Relaxed structures: Ti2SiAs3

One point defect at a time was put into Ti2SiAs3: Si vacancy; O interstitial. The perfect cell has 24 atoms. Its lattice was held, and the atoms relaxed.

A neutral Si vacancy in Ti2SiAs3 (P-4m2), 24-atom cell, relaxed in r2SCAN:
{"group": "I-4m2", "cell": {"a": 7.041, "c": 15.628}, "sites": [["As", "8g", 0.2424, 0.2424, 0], ["As", "8i", 0, 0.2451, 0.1908], ["As", "8i", 0, 0.2492, 0.6923], ["Si", "2b", 0, 0, 0.5], ["Si", "4f", 0, 0.5, 0.002], ["Ti", "8i", 0, 0.2496, 0.3689], ["Ti", "8i", 0, 0.259, 0.8685]]}

A neutral Si vacancy in Ti2SiAs3 (P-4m2), 24-atom cell, relaxed in PBEsol:
{"group": "I-4m2", "cell": {"a": 6.987, "c": 15.469}, "sites": [["As", "8g", 0.2405, 0.2405, 0], ["As", "8i", 0, 0.2459, 0.1916], ["As", "8i", 0, 0.2494, 0.6926], ["Si", "2b", 0, 0, 0.5], ["Si", "4f", 0, 0.5, 0.0016], ["Ti", "8i", 0, 0.2497, 0.3695], ["Ti", "8i", 0, 0.2576, 0.8688]]}

A neutral O interstitial in Ti2SiAs3 (P-4m2), 24-atom cell, relaxed in r2SCAN:
25
Lattice="0 7.0413 0 7.0413 0 0 3.5207 -3.5207 -7.814" pbc="T T T"
Si 7.041 0 -7.767
Si 3.521 3.521 -7.759
Si 7.041 3.521 -7.758
As 5.308 -1.785 -7.743
As 8.775 -1.785 -7.743
As 5.308 1.785 -7.743
As 8.775 1.785 -7.743
Si 3.521 0 -7.379
Ti 7.041 -1.771 -5.763
Ti 7.041 1.771 -5.763
Ti 3.521 -1.808 -5.699
Ti 3.521 1.808 -5.699
As 5.318 0 -4.754
As 8.765 0 -4.754
As 5.302 3.521 -4.75
As 8.781 3.521 -4.75
As 7.041 1.648 -3.133
As 7.041 5.393 -3.133
As 3.521 1.735 -2.954
As 3.521 5.306 -2.954
Ti 1.768 0 -1.993
Ti 5.274 0 -1.993
Ti 1.819 3.521 -2.048
Ti 5.222 3.521 -2.048
O 7.041 3.521 -1.198

A neutral O interstitial in Ti2SiAs3 (P-4m2), 24-atom cell, relaxed in PBEsol:
25
Lattice="0 6.9869 0 6.9869 0 0 3.4934 -3.4934 -7.7346" pbc="T T T"
As 5.263 -1.767 -7.67
As 8.711 -1.767 -7.67
Si 6.987 0 -7.672
As 5.263 1.767 -7.67
As 8.711 1.767 -7.67
Si 3.493 3.493 -7.686
Si 6.987 3.493 -7.684
Si 3.493 0 -7.297
Ti 6.987 -1.758 -5.709
Ti 6.987 1.758 -5.709
Ti 3.493 -1.799 -5.649
Ti 3.493 1.799 -5.649
As 5.278 0 -4.699
As 8.696 0 -4.699
As 5.265 3.493 -4.695
As 8.709 3.493 -4.695
As 6.987 1.642 -3.096
As 6.987 5.345 -3.096
As 3.493 1.719 -2.942
As 3.493 5.268 -2.942
Ti 1.753 0 -1.968
Ti 5.234 0 -1.968
Ti 1.824 3.493 -2.004
Ti 5.163 3.493 -2.004
O 6.987 3.493 -1.212
